Computed properties of BaAgInSn2 (Imm2)

BaAgInSn2 was modelled from BaPtInSn2 (Imm2; itself a constructed crystal) by replacing Pt by Ag.

Our DFT code relaxed the cell in r2SCAN, with our DFT code's soft PAW datasets, plane waves to 500 eV, Gaussian smearing of 0.1 eV. A copy was also relaxed with PBEsol (our DFT code).

Computing times, on virtual CPUs of a shared Intel Xeon server
Method | k-points | One run
r2SCAN (our DFT code) | 8×8×8 | 2.3 min on 1 CPU
PBEsol (our DFT code) | 8×8×8 | 2 min on 1 CPU
r2SCAN+SOC (our DFT code) | 8×8×8 | 4 min on 4 CPUs
HSE06 (our DFT code) | 7×7×7 | 5.2 min on 6 CPUs
One run is the wall time to compute the 5-atom cell from scratch, at fixed geometry with those k-points, plus any analysis of its bands, orbitals and charges, which differs between methods.

The plasma energy is the unscreened one, from the bands' slopes on the Fermi surface, which was sampled on a fine grid of its own, and not on the k-mesh. It is not the plasmon's energy, which is shifted by transitions between bands. Among metals that have been measured, Drude fits to optical data mostly come within 10% of such values for simple and noble metals. They are up to about 40% lower for transition metals and their compounds, and lower still for strongly correlated ones. The mean over directions is a root mean square. The resistivity is only the part that phonons cause in a perfect, ordered crystal, by the Boltzmann equation with harmonic phonons and no thermal expansion. In tests, half of 74 compounds measured 1.1 to 2 times r2SCAN's value, or 1.2 to 2.1 times PBEsol's, in part from their defects. A quarter measured more, carbides often several times as much, and a few about a third less than was computed. The mean over directions is the inverse of the mean conductivity, and is near a polycrystal's value.

Property | r2SCAN | PBEsol
Formation energy (eV/atom) | −0.469 | −0.468
Volume per atom (Å³) | 28.77 | 27.74
Resistivity from phonons at 300 K (mean over directions), in μΩ cm | 36.6 | 29.7
Drude plasma energy (mean over directions), in eV | 4.01 | 4.04

It has no band gap in r2SCAN. It has none in HSE06 either. GAM in the program VASP disagrees on the formation energy, giving −0.168 eV/atom.

At 0 K, r2SCAN finds no imaginary vibration in a supercell of 135 atoms.

data_BaAgInSn2
_symmetry_space_group_name_H-M 'Imm2'
_symmetry_Int_Tables_number 44
_cell_length_a 4.882
_cell_length_b 4.996
_cell_length_c 11.794
_cell_angle_alpha 90
_cell_angle_beta 90
_cell_angle_gamma 90
loop_
_atom_site_label
_atom_site_fract_x
_atom_site_fract_y
_atom_site_fract_z
In1 0.5 0 0.2479
Sn1 0 0 0.4019
Sn2 0 0.5 0.2557
Ba1 0 0 0.0057
Ag1 0 0 0.635